Relaxed structures: amorphous Ga24Te76

A learned potential made each cell by melting and quenching, and DFT then relaxed it at 0 K.

A cell of the glass, with its volume free (Ga24Te76), relaxed in r2SCAN+rVV10:
100
Lattice="15.2249 0 0 0 15.2249 0 0 0 15.2249" pbc="T T T"
Te 12.812 8.733 0.008
Ga 13.007 0.222 0.135
Te 11.95 4.144 0.061
Ga 3.9 5.502 0.276
Te 1.708 6.957 0.581
Te 6.291 1.015 0.794
Te 13.555 12.938 0.892
Ga 11.829 6.514 1.103
Ga 4.136 14.721 1.128
Te 4.584 12.07 1.212
Te 10.835 12.344 1.17
Te 14.342 1.705 1.873
Te 5.242 8.652 2.022
Te 8.965 9.186 1.992
Ga 11.485 9.912 1.975
Ga 0.286 5.327 2.056
Te 9.389 6.456 2.074
Te 5.52 5.89 2.27
Ga 9.735 0.587 2.474
Ga 3.16 2.889 2.549
Ga 2.72 8.356 2.608
Te 0.829 10.096 2.581
Te 0.859 14.005 2.706
Te 7.532 14.305 2.74
Te 9.134 3.118 2.885
Ga 2.541 11.971 2.905
Te 13.519 6.658 3.091
Te 3.284 0.381 3.523
Te 5.576 2.456 3.472
Ga 10.979 12.426 3.859
Te 1.46 4.125 3.999
Te 12.498 10.385 4.338
Te 11.592 14.952 4.264
Te 8.433 12.204 4.613
Te 13.251 2.922 4.801
Ga 10.641 3.47 4.972
Te 10.782 6.245 5.109
Te 3.136 7.362 5.072
Te 4.076 11.972 5.058
Te 14.98 12.883 5.112
Te 7.633 8.973 5.816
Te 8.02 6.178 5.92
Te 0.524 7.119 6.242
Ga 3.585 9.671 6.324
Ga 10.469 0.164 6.666
Te 0.876 14.84 6.691
Te 5.524 4.335 6.78
Ga 3.159 13.609 6.997
Te 9.393 2.487 7.071
Te 8.756 13.339 7.159
Te 2.955 3.421 7.288
Te 5.064 0.164 7.362
Te 12.701 6.195 7.383
Te 13.458 3.528 7.473
Te 1.399 9.998 7.729
Te 10.219 9.109 7.84
Te 5.832 9.654 7.8
Te 13.113 12.224 7.994
Ga 1.711 5.591 8.118
Ga 10.539 11.648 8.254
Te 12.495 15.027 8.354
Te 12.92 9.255 8.869
Ga 5.438 5.476 9.089
Te 3.092 11.906 9.058
Te 3.389 7.181 9.437
Te 0.157 4.272 9.83
Te 9.606 4.932 9.797
Te 5.704 14.316 9.758
Te 1.57 0.517 9.924
Te 7.331 6.919 10.224
Te 9.892 12.146 10.736
Te 0.809 12.99 10.714
Ga 11.343 14.324 10.665
Te 4.882 3.65 10.973
Te 11.626 3.08 11.073
Te 9.777 1.048 11.353
Ga 13.28 9.219 11.502
Te 3.695 0.034 11.584
Te 0.607 10.027 11.631
Ga 3.371 5.734 11.653
Te 10.43 6.79 11.821
Te 13.219 6.596 11.947
Ga 6.641 5.286 12.238
Te 13.417 13.608 12.213
Te 4.597 11.286 12.277
Te 0.934 5.27 12.36
Te 14.133 0.898 13.068
Ga 10.471 4.438 13.095
Te 11.469 10.221 13.121
Te 6.623 14.918 13.38
Te 4.87 6.924 13.467
Te 6.761 10.503 13.698
Te 8.08 3.907 13.882
Te 8.28 12.889 13.966
Ga 3.017 12.078 14.26
Te 0.851 10.543 14.423
Te 2.243 14.622 14.557
Te 10.424 0.513 15.167
Te 2.942 3.06 15.171
Te 14.89 3.609 15.187

A cell of the glass, with its volume free (Ga24Te76), relaxed in r2SCAN+rVV10:
100
Lattice="15.0447 0 0 0 15.0447 0 0 0 15.0447" pbc="T T T"
Ga 12.767 6.76 0.208
Te 0.38 10.978 0.251
Ga 10.103 1.053 0.469
Ga 2.467 1.968 0.694
Te 1.681 6.025 0.651
Te 6.995 4.983 0.775
Ga 2.853 11.287 0.944
Ga 8.317 7.387 1.064
Te 10.469 9.724 1.132
Te 10.539 5.768 1.233
Ga 5.204 13.945 1.196
Te 1.208 14.679 1.169
Te 5.02 1.576 1.315
Te 12.255 2.335 1.282
Te 4.087 9.1 1.291
Te 7.277 12.401 1.285
Te 14.533 7.295 2.082
Te 12.68 13.11 2.129
Te 8.302 0.689 2.24
Te 0.999 3.557 2.193
Ga 6.095 10.332 2.404
Te 4.848 5.521 2.643
Te 3.363 13.083 2.976
Ga 13.016 0.467 3.073
Te 7.908 8.685 3.3
Te 12.066 9.121 3.376
Te 0.547 0.88 3.585
Ga 11.148 6.638 3.65
Te 8.524 3.492 3.85
Te 9.561 12.052 4.296
Ga 9.499 14.759 4.298
Te 2.396 5.875 4.382
Ga 5.97 4.026 4.502
Te 13.381 5.583 4.729
Te 1.793 9.752 4.742
Te 5.068 11.386 4.678
Te 14.838 12.327 4.654
Te 11.548 1.12 5.089
Te 4.336 2.123 5.232
Te 9.268 5.878 5.271
Ga 7.278 12.487 5.627
Te 7.26 0.046 5.704
Te 3.654 7.887 5.821
Ga 2.762 3.913 6.136
Te 14.018 8.156 6.144
Te 11.359 12.549 6.503
Te 1.599 13.407 6.514
Te 0.475 2.811 6.727
Te 6.378 5.589 6.725
Ga 1.785 10.728 7.157
Te 12.04 4.956 7.338
Te 9.859 8.794 7.277
Te 7.87 3.171 7.792
Ga 12.161 7.593 7.913
Te 14.249 10.537 8.04
Te 3.905 5.358 8.143
Te 7.312 11.5 8.137
Te 8.895 0.295 8.181
Ga 9.949 11.311 8.291
Ga 14.424 4.495 8.448
Te 12.903 14.523 8.516
Ga 0.015 13.132 8.625
Te 3.603 9.93 8.815
Te 4.367 14.404 8.825
Te 0.845 6.609 9.02
Ga 6.908 13.933 9.212
Te 1.184 1.399 9.579
Te 9.103 7.273 9.6
Te 4.337 3.052 9.742
Ga 3.738 12.2 10.076
Te 6.437 7.859 10.153
Te 13.9 2.734 10.344
Te 6.966 3.572 10.327
Te 12.723 7.621 10.536
Te 11.186 11.415 10.582
Ga 11.79 13.959 10.838
Te 1.193 12.552 10.938
Te 9.867 0.677 10.962
Te 14.714 9.843 11.063
Te 2.195 6.445 11.494
Te 7.744 13.828 11.731
Ga 10.595 8.253 12.131
Te 1.434 0.325 12.198
Te 5.352 11.816 12.241
Te 9.537 5.869 12.513
Ga 7.068 6.882 12.509
Te 9.068 10.364 12.518
Te 13.237 14.153 13.141
Te 2.424 2.844 13.249
Te 13.336 5.127 13.248
Ga 0.903 5.065 13.341
Te 1.22 9.079 13.361
Te 5.34 5.255 13.567
Te 13.18 2.176 13.653
Te 6.445 0.862 13.764
Te 8.684 2.402 13.776
Te 12.37 9.138 14.149
Te 3.709 13.132 14.109
Te 7.221 8.888 14.214
Te 11.025 13.597 14.908

A cell of the glass, with its volume free (Ga24Te76), relaxed in r2SCAN+rVV10:
100
Lattice="15.1222 0 0 0 15.1222 0 0 0 15.1222" pbc="T T T"
Ga 13.417 3.817 0.127
Ga 5.79 0.504 0.64
Te 8.298 6.465 0.643
Te 2.348 3.109 0.706
Te 8.216 10.186 0.925
Te 4.276 8.461 1.182
Ga 2.035 0.533 1.287
Te 11.785 8.114 1.381
Te 9.778 14.279 1.384
Ga 7.646 12.588 1.555
Te 14.582 5.676 1.659
Te 11.831 12.155 1.73
Te 7.921 1.649 1.774
Te 12.119 2.273 1.805
Ga 6.016 6.517 2.026
Te 0.295 9.431 2.336
Ga 3.057 12.502 2.322
Ga 10.329 10.074 2.366
Te 0.321 12.681 2.543
Te 4.122 14.95 2.664
Te 15.091 0.357 2.832
Te 5.089 4.253 2.816
Te 0.743 3.687 3.091
Te 10.647 4.323 3.052
Ga 12.444 6.392 3.148
Ga 2.563 8.805 3.338
Te 11.175 14.163 3.915
Te 6.885 13.066 3.981
Te 3.972 10.864 4.131
Te 6.66 8.062 4.232
Te 2.566 6.674 4.806
Te 6.79 1.578 4.998
Ga 6.457 4.168 5.039
Te 8.439 6.038 4.959
Te 10.017 10.14 4.974
Ga 9.17 12.646 5.054
Ga 11.207 3.578 5.557
Te 13.164 6.952 5.595
Te 12.986 10.359 5.636
Ga 4.755 7.346 6.032
Te 10.888 1.048 6.15
Te 13.75 4.269 6.132
Te 3.514 13.284 6.09
Te 14.314 14.251 6.19
Te 2.178 2.192 6.81
Te 0.564 10.25 6.919
Ga 8.348 0.886 6.974
Ga 1.186 12.827 7.215
Te 5.594 5.198 7.34
Te 12.474 12.547 7.35
Te 4.268 0.556 7.543
Te 4.241 9.45 7.523
Te 9.944 4.779 7.57
Te 8.762 13.412 7.558
Te 6.539 11.526 7.678
Te 1.392 6.332 7.855
Ga 3.168 4.304 8.023
Te 10.519 9.113 8.465
Te 13.425 1.645 8.93
Te 12.449 4.268 8.978
Te 7.988 2.185 9.214
Ga 3.071 7.92 9.297
Ga 14.597 9.761 9.323
Te 8.115 8.162 9.434
Te 13.303 7.472 9.562
Te 1.048 13.681 9.665
Ga 7.136 10.596 10.028
Te 13.157 11.804 10.33
Te 4.045 15.09 10.344
Te 0.331 5.791 10.463
Te 6.846 0.048 10.573
Te 3.392 3.973 10.572
Te 2.997 11.907 10.632
Ga 10.884 10.453 10.691
Te 4.571 6.504 10.869
Te 1.536 9.423 10.936
Te 10.968 14.694 11.109
Te 8.935 12.118 11.263
Te 13.434 1.015 11.679
Te 8.623 5.046 11.669
Te 5.302 9.789 11.681
Te 11.112 3.657 11.824
Ga 8.86 7.707 11.975
Te 10.962 8.914 12.789
Te 11.226 13.142 13.408
Te 6.76 8.015 13.546
Te 12.17 5.461 13.617
Te 14.323 10.767 13.725
Te 0.285 2.783 13.841
Te 4.571 1.977 13.88
Te 5.313 4.687 13.918
Te 2.012 14.108 14.123
Ga 7.873 4.395 14.176
Te 2.573 7.72 14.223
Te 8.834 2.014 14.259
Te 6.649 13.574 14.481
Te 13.115 14.871 14.57
Te 3.313 11.714 14.906
Ga 1.229 9.813 15.029
Ga 14.854 12.953 14.998

A cell of the glass, with its volume free (Ga24Te76), relaxed in r2SCAN+rVV10:
100
Lattice="15.1062 0 0 0 15.1062 0 0 0 15.1062" pbc="T T T"
Ga 12.074 13.741 0.011
Ga 3.283 12.936 0.338
Te 2.664 1.79 0.465
Ga 12.996 7.735 0.475
Te 6.571 3.512 0.669
Te 14.288 10 0.916
Te 14.495 14.158 0.899
Te 10.463 4.88 1.114
Te 10.411 7.655 1.1
Te 3.425 10.313 1.146
Ga 13.982 1.62 1.174
Te 1.956 6.542 1.596
Te 14.084 5.71 1.787
Ga 4.565 2.543 2.141
Te 4.841 6.426 2.073
Ga 8.327 15.073 2.241
Te 10.401 11.031 2.529
Te 7.271 12.552 2.526
Te 10.887 13.974 2.46
Te 0.888 2.729 2.576
Te 11.837 1.872 2.677
Ga 8.242 4.061 2.669
Te 3.107 13.797 2.893
Ga 4.751 11.726 2.983
Ga 12.916 10.565 3.064
Te 5.27 0.495 3.589
Te 4.328 4.427 3.954
Te 8.224 6.299 4.137
Te 8.214 1.817 4.157
Ga 14.428 6.74 4.153
Te 1.52 10.242 4.295
Te 1.901 7.494 4.367
Te 0.619 0.866 4.604
Te 14.143 12.496 4.558
Te 12.679 8.541 4.732
Ga 13.174 1.346 4.847
Te 5.429 10.253 5.047
Ga 7.534 11.968 5.089
Te 10.722 4.941 5.603
Te 9.932 11.126 5.597
Te 12.248 14.221 6.005
Te 15.057 5.069 6.087
Ga 6.815 5.651 6.202
Te 12.958 3.343 6.677
Te 6.645 13.813 6.752
Te 4.714 6.972 6.947
Ga 1.297 10.68 6.898
Te 13.698 10.71 7.029
Ga 4.689 11.944 7.035
Te 2.365 13.037 7.062
Te 6.553 3.27 7.261
Te 11.334 7.034 7.305
Te 2.477 2.789 7.356
Te 14.387 0.114 7.941
Ga 4.22 4.611 7.939
Te 9.838 11.626 8.519
Te 1.903 8.875 8.701
Te 10.266 14.509 8.741
Te 4.076 1.054 8.825
Te 7.715 6.953 8.762
Ga 7.318 12.428 8.972
Te 10.32 2.528 9.125
Te 14.383 8.128 9.071
Te 5.54 10.562 9.081
Ga 6.973 4.558 9.557
Te 14.003 11.901 9.693
Ga 12.696 14.228 9.669
Te 10.308 6.376 9.79
Te 0.537 5.444 10.2
Te 0.927 0.359 10.412
Te 4.598 5.011 10.583
Te 12.445 3.203 10.695
Te 7.349 14.196 10.887
Ga 3.85 2.521 10.971
Te 8.325 2.923 11.093
Te 13.168 9.58 11.316
Te 3.082 12.453 11.343
Te 9.588 9.416 11.437
Te 1.313 2.977 11.574
Te 13.725 14.901 11.963
Ga 5.063 13.999 12.087
Te 3.931 9.359 12.243
Te 7.441 7.771 12.374
Ga 0.61 6.802 12.481
Te 1.218 9.337 12.822
Te 9.256 11.658 13.007
Te 4.754 1.347 13.092
Ga 11.559 2.576 13.126
Te 13.125 6.91 13.054
Te 10.775 0.029 13.283
Te 9.602 4.346 13.479
Te 1.488 13.24 13.582
Te 2.264 5.305 13.945
Te 4.583 6.981 13.956
Te 13.823 3.192 14.238
Te 11.861 11.245 14.154
Ga 5.215 10.457 14.351
Te 5.766 13.035 14.462
Te 7.213 8.866 14.887
Te 8.213 1.263 15.082

A cell of the glass, with its volume free (Ga24Te76), relaxed in r2SCAN+rVV10:
100
Lattice="15.1757 0 0 0 15.1757 0 0 0 15.1757" pbc="T T T"
Ga 12.459 14.967 0.144
Te 5.537 10.021 0.305
Te 14.938 8.579 0.436
Te 8.197 4.204 0.66
Te 11.466 11.088 0.673
Te 12.658 5.379 1.044
Te 13.778 12.824 1.038
Te 10 0.068 1.083
Te 13.897 1.858 1.141
Te 4.535 2.903 1.434
Te 2.27 11.903 1.764
Te 1.057 0.407 2.057
Te 3.923 7.745 2.608
Te 6.233 14.512 2.579
Te 10.601 2.633 2.718
Ga 2.337 2.632 2.857
Te 0.54 4.621 2.873
Te 7.479 9.596 2.983
Te 11.62 9.791 3.128
Te 6.637 1.917 3.284
Te 9.458 7.018 3.485
Ga 2.634 9.971 3.468
Ga 1.747 6.712 3.763
Te 11.625 5.135 3.904
Te 3.315 14.498 3.877
Te 7.228 5.458 4.088
Te 0.244 8.888 4.101
Te 12.377 13.986 4.093
Ga 12.056 1.37 4.448
Ga 9.472 10.608 4.399
Ga 5.458 8.837 4.564
Te 9.389 13.224 5.013
Te 3.399 1.686 5.153
Te 14.377 1.965 5.482
Te 3.899 10.629 5.642
Te 6.699 12.673 5.755
Te 0.938 12.88 5.963
Ga 14.108 14.594 5.996
Te 2.208 5.643 6.163
Te 6.432 7.054 6.235
Te 10.479 2.445 6.493
Ga 0.098 8.911 6.744
Te 9.326 9.356 6.744
Te 13.098 7.421 7.154
Te 11.876 10.513 7.379
Ga 10.722 12.883 7.388
Te 8.459 0.655 7.473
Te 14.565 5.087 7.606
Ga 7.517 11.107 7.655
Te 6.536 2.989 7.908
Te 2.292 7.827 7.891
Te 14.923 11.248 7.88
Te 1.204 0.717 8.418
Te 9.432 5.721 8.426
Te 12.733 14.354 8.363
Ga 11.771 1.63 8.611
Te 5.549 9.757 8.695
Te 5.14 5.584 8.83
Te 4.915 14.026 9.041
Te 8.806 12.838 9.191
Ga 8.446 3.668 9.649
Ga 0.717 6.5 9.586
Te 13.15 3.529 9.841
Ga 7.448 6.611 9.937
Te 5.001 1.633 10.038
Ga 2.467 14.326 10.064
Ga 0.273 2.239 10.224
Te 9.58 1.362 10.269
Te 7.052 8.97 10.875
Te 1.655 12.021 10.908
Te 1.593 4.454 11.049
Te 11.07 7.029 10.982
Te 0.06 8.296 11.315
Te 4.407 4.43 11.359
Te 5.96 12.863 11.481
Te 9.621 11.455 11.802
Te 7.548 4.759 11.904
Te 3.069 0.665 12.234
Te 12.337 11.877 12.317
Te 0.003 0.777 12.458
Ga 3.695 12.133 12.507
Ga 10.143 5.216 12.567
Te 12.272 14.714 12.642
Te 10.803 2.659 12.792
Te 11.965 8.466 13.281
Te 6.841 1.04 13.488
Te 13.822 5.041 13.463
Te 3.526 9.669 13.472
Ga 0.431 7.002 13.622
Te 0.031 12.423 13.712
Te 9.442 9.397 13.936
Ga 15.121 2.888 14.237
Te 2.563 3.436 14.386
Te 7.011 12.104 14.401
Te 2.738 6.162 14.532
Te 3.272 13.934 14.491
Ga 8.958 1.938 14.657
Ga 1.368 10.457 14.925
Te 10.103 6.113 15.103
Ga 5.867 14.438 15.086

A cell of the glass, with its volume free (Ga24Te76), relaxed in r2SCAN+rVV10:
100
Lattice="15.0612 0 0 0 15.0612 0 0 0 15.0612" pbc="T T T"
Te 11.477 7.169 0.007
Te 3.338 1.1 0.137
Ga 7.891 11.832 0.2
Ga 5.361 9.786 0.262
Te 1.834 4.304 0.419
Te 14.498 5.695 0.575
Ga 7.536 6.348 0.723
Te 0.559 1.892 0.851
Te 3.024 9.069 0.936
Te 14.563 10.168 1.01
Te 9.16 13.988 0.969
Ga 11.37 12.477 1.284
Te 5.351 5.151 1.392
Te 11.968 1.512 1.529
Ga 12.512 8.803 1.819
Te 2.85 13.433 1.775
Te 13.404 14.19 1.848
Ga 6.406 1.11 2.308
Te 7.006 10.345 2.291
Te 9.154 7.023 2.598
Te 8.363 2.792 2.772
Te 4.028 2.276 2.892
Te 10.862 10.511 2.873
Te 12.872 4.305 3.016
Te 0.924 7.072 3.073
Te 2.914 11.261 3.634
Ga 10.345 1.342 3.652
Ga 3.506 14.903 3.843
Te 13.321 7.101 4.035
Ga 5.52 11.702 4.045
Te 6.118 14.302 4.283
Te 4.972 7.578 4.415
Ga 7.431 6.804 4.541
Ga 12.83 13.927 4.478
Te 10.225 13.976 4.521
Te 1.49 4.846 4.786
Te 14.07 11.584 4.914
Te 11.669 2.957 5.377
Te 13.841 1.082 5.644
Te 5.223 3.231 5.648
Ga 3.865 5.577 5.646
Te 7.904 4.361 5.702
Ga 1.464 12.31 5.672
Te 1.943 14.82 5.926
Te 1.726 8.525 6.118
Te 10.75 6.815 6.203
Te 8.471 8.648 6.221
Te 5.829 10.468 6.418
Te 10.678 11.304 7.085
Te 2.298 2.974 7.498
Ga 13.239 11.301 7.509
Te 6.756 12.816 7.642
Te 2.005 10.822 7.719
Ga 12.855 0.208 8.124
Te 14.642 3.929 8.057
Te 10.297 14.69 8.177
Te 3.541 5.431 8.343
Te 7.365 5.001 8.374
Te 1.246 7.074 8.509
Ga 11.811 7.499 8.519
Ga 7.815 7.564 8.53
Te 9.163 2.016 8.738
Te 14.351 13.263 8.718
Te 13.825 9.107 8.903
Te 12.167 5.116 9.541
Te 9.997 11.089 9.731
Te 14.022 1.86 9.759
Ga 5.435 13.026 9.85
Te 5.646 8.067 9.892
Te 2.778 12.953 9.856
Te 9.843 8.334 10.129
Te 5.293 0.601 10.317
Te 8.152 1.418 11.395
Te 1.184 5.54 11.416
Te 2.841 10.583 11.635
Te 5.862 10.849 11.556
Te 8.314 13.726 11.619
Ga 13.649 5.618 11.668
Te 1.811 2.679 11.767
Ga 6.548 6.439 11.838
Te 14.963 11.17 11.827
Te 9.021 5.369 11.859
Te 3.044 14.819 12.093
Te 4.952 4.441 12.209
Te 10.803 1.483 12.741
Te 12.791 8.018 12.721
Te 13.523 14.969 12.65
Ga 14.85 2.085 13.339
Te 2.356 8.024 13.5
Te 0.653 13.321 13.503
Ga 10.051 14.19 13.507
Te 13.041 4.001 13.682
Ga 15 9.208 13.709
Te 9.43 10.367 13.684
Te 11.689 12.097 13.698
Te 7.013 8.201 13.917
Te 5.503 12.192 14.113
Ga 6.102 3.673 14.417
Te 8.739 4.359 14.418
Te 6.251 0.985 14.713
